Relaxed structures from a DFT study of these cases:
- an O vacancy with added 2 H near the interface of amorphous Al2O3 on amorphous InGaZnO4
- an O vacancy near the interface of amorphous Al2O3 on amorphous InGaZnO4

They can include metastable forms and reference structures, such as a clean host or a free molecule. Learned potentials proposed many of the starting structures, and made any amorphous part.

A periodic cell (Al52Ga20H2In20O157Zn20), relaxed in r2SCAN:
271
Lattice="11 0 0 0 11 0 0 0 25.6374" pbc="T T T"
O 7.564 9.474 0.237
O 0.295 9.927 0.235
Ga 8.309 3.752 0.301
In 2.564 3.959 0.471
Zn 6.959 0.265 0.668
Zn 3.578 0.579 0.714
O 5.68 7.191 0.674
Ga 5.691 5.291 1.027
In 9.419 9.102 1.023
O 5.856 3.255 1.144
O 8.913 5.352 1.084
In 10.905 6.153 1.121
In 3.54 7.48 1.147
O 1.375 7.729 1.155
O 3.841 5.358 1.341
O 9.151 2.687 1.581
O 0.44 0.992 1.742
O 3.059 2.227 1.665
Zn 0.061 2.934 1.688
O 3.323 9.927 1.725
Zn 1.459 9.651 1.839
O 0.914 4.593 2.178
O 5.839 0.372 2.328
O 8.809 10.632 2.396
O 9.676 7.55 2.507
Ga 5.799 2.193 2.57
O 6.361 5.545 2.818
Zn 8.439 5.831 2.951
Ga 10.373 0.321 3.057
O 4.16 7.705 3.137
Ga 2.793 2.092 3.459
Zn 8.892 2.913 3.468
O 0.415 9.759 3.508
In 4.216 9.937 3.604
O 7.171 2.215 3.818
O 4.55 2.785 3.834
Zn 4.875 4.777 3.904
O 1.145 6.812 3.855
Ga 10.747 7.99 3.947
Ga 1.32 4.952 3.997
In 7.325 10.973 3.985
In 6.008 7.317 4.117
O 1.459 3.055 4.207
O 9.406 4.58 4.238
O 6.06 9.352 4.273
O 2.891 0.524 4.447
O 10.056 1.46 4.448
Zn 2.953 7.154 4.591
O 3.149 5.17 4.676
O 7.883 6.878 4.881
Zn 1.544 10.112 5.098
O 3.08 8.972 5.281
Ga 5.676 2.568 5.409
O 8.609 10.115 5.407
O 6.05 0.801 5.547
O 6.175 4.353 5.459
Zn 0.105 2.967 5.606
O 10.536 8.188 5.726
In 8.297 4.999 5.923
O 0.795 4.957 5.973
O 4.941 6.883 5.954
In 9.745 0.501 6.406
In 8.498 8.267 6.437
Zn 2.886 1.068 6.559
O 4.159 2.628 6.594
In 2.692 4.227 6.596
O 0.703 10.722 6.718
Zn 0.218 6.647 6.754
O 1.522 2.444 7.025
O 9.722 2.582 6.969
In 4.285 8.539 6.999
Zn 5.724 5.528 7.168
O 9.28 6.388 7.295
In 6.258 0.007 7.388
O 6.586 8.934 7.398
O 4.039 10.704 7.434
O 1.701 7.726 7.622
O 7.41 4.427 7.754
O 8.279 0.442 7.922
Ga 0.8 9.329 7.932
O 4.1 4.729 8.137
O 6.062 1.839 8.423
In 8.052 2.543 8.511
Ga 4.525 2.865 8.524
O 10.11 8.968 8.628
In 0.154 2.687 8.665
Zn 8.553 5.527 8.963
O 6.13 6.511 8.973
O 4.203 8.61 9.093
Ga 3.659 10.585 9.308
O 3.384 1.609 9.377
O 1.868 9.911 9.416
O 9.459 3.744 9.547
Zn 2.44 7.652 9.498
In 6.449 8.562 9.604
O 10.444 0.966 9.679
O 1.581 3.75 9.696
Ga 4.959 5.438 9.884
In 8.703 10.603 9.876
O 5.204 3.603 10.237
Ga 10.212 7.868 10.16
O 8.708 6.856 10.335
O 5.203 10.726 10.331
O 0.777 6.956 10.406
O 7.873 1.538 10.556
Zn 5.926 1.605 10.598
O 3.436 6.36 10.642
Zn 0.656 10.829 10.637
Ga 2.553 2.533 10.776
In 1.38 5.168 11.326
O 10.189 9.431 11.321
In 9.307 2.744 11.514
O 1.793 1.071 11.598
O 5.75 5.838 11.761
Zn 7.775 6.202 11.927
O 2.958 3.842 12.002
Ga 4.45 7.12 12.023
H 2.762 9.332 11.966
O 0.03 3.725 12.098
Zn 4.833 4.039 12.26
O 5.499 8.584 12.259
Zn 5.247 10.546 12.324
O 5.168 1.499 12.441
O 8.221 4.386 12.367
O 10.082 1.213 12.906
O 8.214 7.842 13.073
Ga 9.803 8.892 13.07
Ga 0.921 1.248 13.19
Ga 2.105 9.136 13.36
H 2.721 6.307 13.491
O 3.279 7.111 13.451
O 0.499 8.15 13.534
O 1.002 5.518 13.66
Al 0.186 3.981 13.837
Ga 6.641 8.501 13.82
Ga 5.97 2.068 13.95
O 5.74 3.929 13.963
O 7.775 2.266 14.113
Al 8.054 4.044 14.059
O 6.385 10.318 14.083
O 1.396 10.726 14.073
O 1.165 2.623 14.336
O 9.488 9.889 14.556
Al 0.611 6.839 14.749
O 9.689 3.952 14.802
In 9.301 0.997 14.883
O 7.477 5.469 15.008
O 3.055 9.116 15.02
O 5.685 7.639 15.181
Al 5.714 5.13 15.333
Al 3.721 7.457 15.447
O 5.329 1.396 15.545
O 4.095 5.691 15.463
O 10.105 7.12 15.602
O 1.98 6.766 15.815
Al 1.952 10.348 15.77
Al 6.251 10.89 15.758
O 3.095 3.354 15.951
Al 9.79 8.894 15.997
Al 1.435 2.498 16.143
Al 2.537 5.031 16.178
Al 8.493 6.45 16.178
O 7.887 0.232 16.328
O 8.121 8.257 16.309
O 2.25 0.949 16.36
O 10.572 1.878 16.387
O 0.761 4.245 16.442
O 0.417 9.576 16.429
Al 4.555 2.659 16.565
Al 9.919 3.583 16.683
O 5.764 3.972 16.725
O 5.51 9.71 16.802
Al 6.431 8.095 16.911
O 8.099 2.787 17.224
O 8.984 5.081 17.21
O 6.852 6.324 17.369
O 4.017 7.66 17.352
Al 7.289 4.332 17.587
O 2.703 10.073 17.674
Al 7.919 1.158 17.838
Al 4.213 9.307 17.911
O 2.631 5.201 17.95
O 4.25 1.856 18.061
Al 0.936 9.511 18.146
Al 2.593 0.981 18.23
O 1.54 2.496 18.156
Al 2.78 6.866 18.395
Al 1.151 4.295 18.526
O 10.307 3.446 18.551
O 1.388 7.894 18.619
O 6.488 0.508 18.684
O 6.715 8.457 18.707
O 10.198 9.043 18.679
O 9.349 0.799 18.81
Al 10.907 1.774 18.781
O 0.879 0.151 18.887
O 0.111 5.706 18.898
Al 7.23 6.763 19.147
Al 9.46 4.981 19.235
O 7.472 4.656 19.335
Al 10.694 7.377 19.326
O 8.951 6.777 19.383
Al 5.103 1.436 19.565
O 4.563 9.317 19.677
Al 9.496 10.283 19.713
Al 6.399 9.926 19.806
O 3.303 0.774 19.986
O 3.485 6.753 20.014
O 1.866 4.24 20.334
O 5.972 6.346 20.341
O 0.457 1.866 20.54
O 5.981 2.75 20.493
O 7.999 10.145 20.539
Al 1.007 0.154 20.781
Al 6.177 4.579 20.765
Al 4.888 7.719 20.786
O 5.592 0.294 20.938
O 2.032 9.672 20.875
O 9.784 4.661 20.974
Al 3.736 10.34 21.04
Al 2.958 5.44 21.055
O 0.101 7.416 21.054
O 10.444 10.376 21.15
Al 1.332 3.005 21.476
O 6.244 8.72 21.491
O 4.393 4.549 21.63
Al 6.613 1.623 21.844
Al 0.081 5.729 21.839
Al 1.655 8.12 21.799
O 3.658 8.309 22.035
O 1.87 6.265 22.184
Al 7.607 9.595 22.169
O 8.271 2.318 22.266
O 7.192 4.836 22.294
Al 8.863 4.166 22.399
O 2.711 2.439 22.507
O 1.044 0.403 22.596
O 0.492 3.979 22.654
O 3.879 10.914 22.813
Al 4.159 3.355 22.912
Al 10.629 10.22 22.921
O 9.075 9.065 23.031
O 7.018 0.086 23.052
O 5.62 2.374 23.144
O 9.803 5.904 23.125
Al 2.498 0.857 23.346
O 0.775 8.813 23.303
O 5.03 6.451 23.591
Al 6.582 5.761 23.681
Al 4.157 7.926 23.667
Al 9.289 7.438 23.767
Al 5.368 10.83 23.772
Al 8.717 1.707 23.885
O 10.02 0.537 24.22
O 9.331 3.525 24.206
O 7.584 7.154 24.204
Al 0.107 3.954 24.333
O 5.377 9.126 24.277
O 4.067 3.486 24.68
O 2.856 8.063 24.823
O 2.177 0.562 25.01
Al 5.726 2.654 25.012
Al 1.063 8.392 25.034
O 6.696 4.603 25.059
O 5.209 0.823 25.249
O 7.518 1.96 25.193
O 0.998 5.186 25.197
O 10.268 7.668 25.237
Al 6.561 8.209 25.219
O 0.625 2.615 25.362
Al 0.467 0.774 25.518

A periodic cell (Al52Ga20H2In20O157Zn20, charge +2), relaxed in r2SCAN:
271
Lattice="11 0 0 0 11 0 0 0 25.6374" pbc="T T T"
O 7.564 9.493 0.222
O 0.276 9.931 0.238
Ga 8.304 3.753 0.302
In 2.577 3.952 0.501
Zn 6.956 0.266 0.701
Zn 3.554 0.551 0.684
O 5.702 7.196 0.66
In 9.406 9.11 1.025
Ga 5.694 5.306 1.056
O 8.978 5.323 1.095
In 3.579 7.521 1.075
O 1.397 7.736 1.14
O 5.846 3.241 1.169
In 10.95 6.156 1.152
O 3.842 5.387 1.343
O 9.085 2.659 1.604
Zn 10.985 2.91 1.632
O 0.414 0.986 1.747
O 3.096 2.2 1.675
O 3.317 9.867 1.659
Zn 1.444 9.659 1.838
O 0.929 4.485 2.174
O 5.81 0.307 2.382
O 8.757 10.639 2.436
O 9.616 7.565 2.507
Ga 5.748 2.142 2.567
O 6.386 5.568 2.852
Zn 8.439 5.834 2.93
Ga 10.329 0.338 3.063
O 4.273 7.73 3.084
Ga 2.816 2.03 3.463
Zn 8.817 2.911 3.48
O 0.355 9.755 3.482
In 4.223 9.914 3.547
O 1.004 6.725 3.7
O 7.117 2.153 3.828
O 4.565 2.724 3.901
Zn 4.942 4.731 3.915
Ga 10.693 8 3.942
Ga 1.304 4.893 3.964
In 7.327 10.95 4.095
Zn 2.828 7.135 4.213
In 6.016 7.346 4.239
O 2.893 0.425 4.345
O 9.374 4.557 4.259
O 1.61 3.041 4.365
O 10.081 1.496 4.484
O 5.986 9.41 4.501
O 3.178 5.219 4.571
O 7.915 6.915 4.939
Zn 1.507 10.165 5.036
O 2.88 8.83 5.112
O 8.723 10.098 5.438
Ga 5.737 2.482 5.465
O 6.152 4.304 5.517
Zn 0.078 2.994 5.613
O 10.621 8.162 5.743
O 6.569 0.938 5.926
O 0.826 4.939 5.924
In 8.265 5.024 5.927
O 5.046 6.846 6.085
In 9.742 0.562 6.445
In 2.777 4.088 6.367
In 8.613 8.273 6.51
O 4.168 2.42 6.594
Zn 0.231 6.577 6.709
O 0.792 10.764 6.749
Zn 2.777 0.946 6.866
In 3.836 8.283 6.881
O 1.518 2.532 7.12
O 9.724 2.65 7.055
O 4.126 10.402 7.204
Zn 5.647 5.383 7.26
O 9.327 6.365 7.351
O 1.679 7.699 7.642
In 6.334 10.838 7.616
O 7.435 4.396 7.768
O 7.031 8.845 7.777
Ga 0.811 9.339 7.941
O 8.398 0.468 8.096
O 3.984 4.546 8.099
In 8.076 2.588 8.55
Ga 4.348 2.66 8.555
O 10.073 9.129 8.586
O 6.041 1.906 8.685
In 0.214 3.03 8.669
O 3.26 1.138 9.012
Zn 8.437 5.583 8.96
O 4.126 8.337 8.985
Ga 3.821 10.244 9.08
O 5.932 6.112 9.167
O 1.932 9.765 9.438
O 10.912 1.175 9.564
Zn 2.175 7.476 9.566
In 6.217 8.157 9.586
O 9.582 4.048 9.684
O 5.625 10.376 9.747
In 9.349 10.917 9.885
O 1.494 4 10.034
Ga 4.548 5.223 9.966
Ga 9.844 7.964 10.045
Zn 1.638 0.597 10.073
O 8.211 7.095 10.206
O 0.285 6.89 10.264
O 4.339 3.406 10.389
Zn 6.057 1.2 10.528
O 8.043 1.515 10.515
O 3.279 6.393 10.673
Ga 2.67 3.164 11.203
In 0.037 5.065 11.184
O 9.681 9.391 11.243
O 2.151 1.476 11.687
Zn 7.537 6.204 11.946
In 9.069 2.537 11.952
O 5.547 5.757 11.972
Ga 4.352 7.162 11.974
O 5.686 8.494 11.961
H 3.273 9.846 12.134
O 5.273 1.143 12.246
O 10.873 3.38 12.328
O 8.294 4.511 12.412
Zn 4.929 10.289 12.497
O 2.901 4.238 12.699
O 10.134 0.833 12.823
H 2.153 4.83 12.932
Ga 0.942 1.207 13.047
Ga 9.79 8.964 13.034
O 8.258 7.764 13.109
O 0.563 8.27 13.286
Zn 4.567 4.786 13.446
O 0.568 5.497 13.366
O 3.312 7.496 13.388
Ga 2.305 9.156 13.359
Ga 6.011 1.907 13.707
O 7.88 2.085 13.76
Ga 6.677 8.418 13.753
O 6.001 3.709 13.977
O 1.524 10.734 13.983
Al 0.078 3.934 14.11
Al 7.805 4.054 14.066
O 6.247 10.177 14.076
O 1.039 2.464 14.329
Al 0.66 6.883 14.41
O 9.478 9.829 14.595
In 9.378 0.932 14.871
O 9.442 3.802 14.865
O 7.463 5.579 15.007
O 3.147 9.221 15.111
O 4.191 5.697 15.248
O 5.777 7.615 15.224
Al 3.67 7.5 15.289
O 5.356 1.416 15.397
O 10.246 7.136 15.432
O 1.996 6.705 15.507
Al 1.99 10.407 15.733
Al 6.197 10.887 15.71
O 3.123 3.398 15.813
O 0.712 4.272 15.949
Al 5.855 5.733 15.869
Al 2.476 5.039 16.037
Al 8.71 6.417 15.99
Al 9.912 8.854 16.005
Al 1.454 2.513 16.076
O 7.845 0.254 16.246
O 2.285 0.995 16.328
Al 4.627 2.743 16.428
O 8.29 8.149 16.391
O 0.482 9.615 16.394
O 10.553 1.86 16.453
Al 9.779 3.522 16.685
O 5.765 4.105 16.752
O 5.559 9.694 16.814
Al 6.614 8.214 16.966
O 8.068 2.77 17.234
O 8.921 5.113 17.178
O 3.917 7.621 17.249
O 6.633 6.395 17.396
Al 7.284 4.293 17.641
O 2.737 10.127 17.671
Al 7.906 1.116 17.8
O 2.499 5.221 17.802
Al 4.196 9.257 17.844
O 4.31 1.938 17.945
O 1.549 2.597 18.041
Al 0.985 9.56 18.125
Al 2.647 1.048 18.163
Al 2.747 6.852 18.362
O 10.321 3.497 18.482
O 6.483 0.511 18.646
O 1.386 7.916 18.567
O 10.222 9.081 18.63
Al 10.906 1.782 18.666
Al 1.178 4.303 18.661
O 6.813 8.501 18.734
O 0.906 0.213 18.824
O 9.346 0.798 18.76
O 0.126 5.727 18.898
Al 9.47 5.024 19.242
Al 7.228 6.775 19.171
O 7.486 4.714 19.34
Al 10.705 7.419 19.308
O 8.961 6.804 19.352
Al 5.124 1.494 19.489
O 4.567 9.308 19.622
Al 9.483 10.293 19.687
Al 6.394 9.953 19.811
O 3.347 0.861 19.891
O 3.487 6.713 19.954
O 1.91 4.24 20.347
O 0.473 1.924 20.447
O 5.969 6.374 20.358
O 5.999 2.784 20.463
O 7.996 10.201 20.54
Al 0.993 0.202 20.73
Al 6.163 4.607 20.801
Al 4.867 7.747 20.758
O 2.066 9.745 20.839
O 5.569 0.33 20.887
O 9.796 4.681 20.963
O 0.118 7.458 21.029
Al 3.766 10.439 20.962
Al 2.973 5.468 21.086
O 10.457 10.389 21.102
Al 1.323 2.999 21.489
O 6.221 8.767 21.462
O 4.401 4.566 21.65
Al 6.607 1.643 21.831
Al 0.079 5.769 21.844
Al 1.669 8.171 21.786
O 3.63 8.262 22.004
O 1.854 6.285 22.175
Al 7.599 9.616 22.159
O 8.27 2.336 22.257
O 7.198 4.852 22.307
Al 8.873 4.183 22.401
O 1.019 0.479 22.541
O 2.716 2.451 22.501
O 0.483 3.99 22.65
O 3.876 10.925 22.772
Al 4.157 3.366 22.93
Al 10.621 10.252 22.885
O 6.993 0.103 23.025
O 9.075 9.082 23.004
O 5.617 2.386 23.14
O 9.799 5.93 23.109
Al 2.487 0.856 23.317
O 0.782 8.869 23.282
O 5.033 6.449 23.601
Al 4.154 7.921 23.637
Al 6.588 5.767 23.705
Al 9.29 7.461 23.765
Al 5.356 10.836 23.761
Al 8.71 1.72 23.877
O 10.013 0.542 24.197
O 9.33 3.538 24.207
O 7.589 7.171 24.198
Al 0.113 3.953 24.337
O 5.367 9.129 24.254
O 4.067 3.48 24.697
O 2.842 8.07 24.777
O 2.157 0.544 24.979
Al 5.721 2.645 25.025
Al 1.054 8.409 25.015
O 6.702 4.617 25.095
O 7.51 1.962 25.189
O 1.01 5.17 25.217
O 10.279 7.673 25.23
Al 6.562 8.226 25.202
O 5.207 0.814 25.254
O 0.607 2.598 25.354
Al 0.451 0.764 25.504

A periodic cell (Al52Ga20H2In20O157Zn20, charge +2), relaxed in r2SCAN:
271
Lattice="11 0 0 0 11 0 0 0 25.6374" pbc="T T T"
O 7.578 9.481 0.23
O 0.284 9.916 0.248
Ga 8.311 3.745 0.316
In 2.59 3.947 0.507
Zn 6.96 0.255 0.688
Zn 3.564 0.538 0.689
O 5.712 7.187 0.668
In 9.415 9.086 1.048
Ga 5.708 5.301 1.073
O 8.986 5.316 1.106
In 3.588 7.509 1.086
O 5.866 3.231 1.179
In 10.96 6.142 1.173
O 1.401 7.72 1.15
O 3.854 5.378 1.353
O 9.095 2.651 1.616
Zn 10.997 2.896 1.641
O 3.341 9.831 1.635
O 3.103 2.196 1.665
O 0.429 0.972 1.754
Zn 1.464 9.642 1.845
O 0.941 4.47 2.196
O 5.835 0.288 2.375
O 9.633 7.545 2.542
O 8.789 10.606 2.463
Ga 5.784 2.123 2.572
O 6.402 5.56 2.873
Zn 8.454 5.809 2.949
Ga 10.361 0.314 3.076
O 4.294 7.705 3.101
Ga 2.836 2.021 3.454
Zn 8.845 2.886 3.502
O 0.388 9.733 3.502
In 4.266 9.89 3.52
O 1.03 6.712 3.733
O 7.143 2.121 3.84
O 4.588 2.702 3.897
Zn 4.963 4.71 3.938
Ga 1.335 4.874 3.983
Ga 10.717 7.988 3.975
In 7.363 10.922 4.112
Zn 2.852 7.129 4.248
O 2.925 0.39 4.264
O 9.365 4.546 4.276
In 6.032 7.325 4.282
O 1.642 3.015 4.393
O 10.106 1.468 4.492
O 6.015 9.389 4.501
O 3.201 5.204 4.598
O 7.921 6.896 5.012
Zn 1.574 10.179 5.027
O 2.932 8.83 5.134
Ga 5.739 2.445 5.467
O 6.15 4.264 5.538
O 8.738 10.064 5.483
Zn 0.104 2.969 5.643
O 10.645 8.143 5.784
O 6.567 0.901 5.929
O 0.847 4.907 5.929
In 8.268 4.99 5.96
O 5.061 6.836 6.137
In 2.792 4.066 6.397
In 9.768 0.54 6.464
O 4.155 2.367 6.599
In 8.642 8.239 6.577
Zn 0.257 6.536 6.716
O 0.838 10.751 6.75
In 3.851 8.277 6.922
Zn 2.73 0.936 6.989
O 9.728 2.622 7.035
O 1.511 2.534 7.184
Zn 5.662 5.378 7.313
O 4.126 10.394 7.283
O 9.38 6.306 7.397
O 1.732 7.667 7.611
In 6.352 10.806 7.628
O 7.415 4.403 7.799
O 7.019 8.811 7.807
Ga 0.807 9.278 7.887
O 8.417 0.408 8.116
O 4.012 4.511 8.126
In 8.073 2.534 8.515
Ga 4.414 2.645 8.523
O 10.102 9.051 8.6
O 6.066 1.822 8.657
In 0.21 3.029 8.752
Zn 8.525 5.493 9.014
O 3.281 1.161 9.126
O 4.118 8.305 9.075
Ga 3.842 10.238 9.149
O 5.9 6.119 9.235
O 1.942 9.726 9.397
O 10.887 1.125 9.54
Zn 2.235 7.534 9.556
In 6.24 8.142 9.63
O 9.438 3.798 9.654
O 5.634 10.346 9.823
In 9.32 10.888 9.946
O 1.684 3.83 10.035
Zn 1.56 0.486 10.071
Ga 4.59 5.182 10.078
Ga 9.946 7.884 10.077
O 8.279 7.054 10.206
O 0.445 6.883 10.302
O 4.521 3.335 10.381
Zn 6.099 1.2 10.563
O 8.042 1.464 10.58
O 3.141 6.263 10.771
Ga 2.884 2.834 11.082
O 9.75 9.342 11.258
In 1.061 5.261 11.489
O 2.143 1.291 11.692
In 9.17 2.788 11.73
Zn 7.571 6.216 11.924
O 5.439 5.714 11.954
Ga 4.289 7.149 12.014
O 5.648 8.45 11.989
H 3.252 9.83 12.141
O 5.197 1.164 12.246
O 10.907 3.681 12.272
O 8.101 4.482 12.375
Zn 4.938 10.29 12.477
O 2.905 3.926 12.649
O 10.128 1.047 12.767
Ga 9.779 8.91 13.048
Ga 0.923 1.226 13.065
O 8.227 7.759 13.11
O 0.562 8.285 13.338
H 2.398 3.434 13.355
Zn 4.478 4.75 13.444
O 3.249 7.497 13.419
Ga 2.285 9.197 13.373
O 0.754 5.581 13.561
Ga 5.98 1.931 13.695
O 7.828 2.133 13.736
Ga 6.653 8.413 13.773
O 5.923 3.723 14.049
Al 7.756 4.037 14.048
O 1.466 10.761 14.014
Al 0.068 4.025 14.072
O 6.238 10.178 14.064
O 1.199 2.619 14.212
O 9.468 9.877 14.546
Al 0.691 6.976 14.554
In 9.295 0.991 14.773
O 9.438 3.87 14.808
O 7.435 5.588 14.992
O 3.133 9.258 15.111
O 4.149 5.71 15.237
O 5.726 7.622 15.223
Al 3.67 7.535 15.32
O 5.33 1.414 15.39
O 10.212 7.195 15.472
O 2.002 6.795 15.672
Al 6.186 10.899 15.698
O 3.11 3.427 15.809
Al 1.964 10.43 15.751
Al 5.829 5.717 15.851
Al 1.428 2.537 16.045
O 0.688 4.284 15.987
Al 8.665 6.447 15.989
Al 9.851 8.927 15.999
Al 2.459 5.071 16.056
O 7.84 0.257 16.224
O 2.269 1.027 16.313
O 10.562 1.9 16.283
O 8.226 8.199 16.342
Al 4.618 2.755 16.415
O 0.447 9.642 16.398
Al 9.801 3.551 16.634
O 5.749 4.115 16.77
O 5.538 9.72 16.81
Al 6.565 8.222 16.965
O 8.077 2.778 17.185
O 8.919 5.127 17.157
O 3.947 7.648 17.274
O 6.638 6.404 17.372
Al 7.292 4.294 17.62
O 2.714 10.149 17.657
Al 7.913 1.13 17.771
O 2.515 5.222 17.823
O 4.3 1.949 17.936
Al 4.181 9.293 17.854
O 1.524 2.598 18.045
Al 0.96 9.573 18.126
Al 2.636 1.071 18.156
Al 2.744 6.87 18.353
O 10.304 3.492 18.462
O 6.493 0.532 18.635
O 1.38 7.933 18.567
O 10.206 9.09 18.631
O 9.357 0.816 18.737
Al 10.909 1.807 18.733
Al 1.178 4.314 18.655
O 6.798 8.508 18.727
O 0.896 0.223 18.842
O 0.12 5.73 18.884
Al 9.464 5.027 19.23
Al 7.222 6.779 19.156
O 7.488 4.717 19.323
O 8.957 6.809 19.338
Al 10.7 7.423 19.302
Al 5.128 1.511 19.478
O 4.56 9.331 19.624
Al 9.484 10.313 19.685
Al 6.393 9.966 19.805
O 3.342 0.877 19.884
O 3.48 6.729 19.95
O 1.904 4.245 20.347
O 5.967 6.378 20.347
O 0.47 1.93 20.48
O 6.003 2.793 20.46
O 7.995 10.217 20.533
Al 0.998 0.2 20.746
Al 6.165 4.613 20.797
Al 4.864 7.754 20.753
O 2.075 9.749 20.848
O 5.568 0.344 20.876
O 9.799 4.683 20.953
O 0.122 7.46 21.022
Al 3.771 10.462 20.959
Al 2.973 5.476 21.079
O 10.454 10.398 21.106
O 6.222 8.775 21.45
Al 1.332 3.013 21.504
O 4.399 4.57 21.645
Al 6.61 1.649 21.831
Al 0.078 5.773 21.84
Al 1.676 8.17 21.789
O 3.633 8.249 22.012
O 1.852 6.283 22.174
Al 7.601 9.618 22.152
O 8.277 2.337 22.259
O 7.202 4.854 22.303
Al 8.881 4.189 22.4
O 2.719 2.456 22.513
O 1.026 0.47 22.552
O 0.478 3.995 22.658
O 3.883 10.93 22.77
Al 4.164 3.375 22.934
Al 10.621 10.247 22.892
O 6.988 0.1 23.018
O 9.073 9.079 23.001
O 5.626 2.397 23.139
O 9.793 5.933 23.1
Al 2.494 0.856 23.326
O 0.78 8.859 23.286
O 5.038 6.436 23.61
Al 4.156 7.906 23.644
Al 6.595 5.759 23.713
Al 9.291 7.46 23.77
Al 5.359 10.826 23.762
Al 8.723 1.724 23.881
O 10.017 0.535 24.201
O 9.334 3.539 24.212
O 7.592 7.165 24.203
Al 0.117 3.944 24.348
O 5.371 9.119 24.259
O 4.077 3.481 24.702
O 2.843 8.05 24.782
O 2.165 0.534 24.985
Al 5.731 2.646 25.028
Al 1.057 8.395 25.023
O 6.711 4.608 25.102
O 5.212 0.811 25.25
O 7.519 1.954 25.191
O 1.014 5.157 25.233
O 10.281 7.661 25.239
Al 6.568 8.219 25.209
O 0.607 2.583 25.358
Al 0.458 0.749 25.512
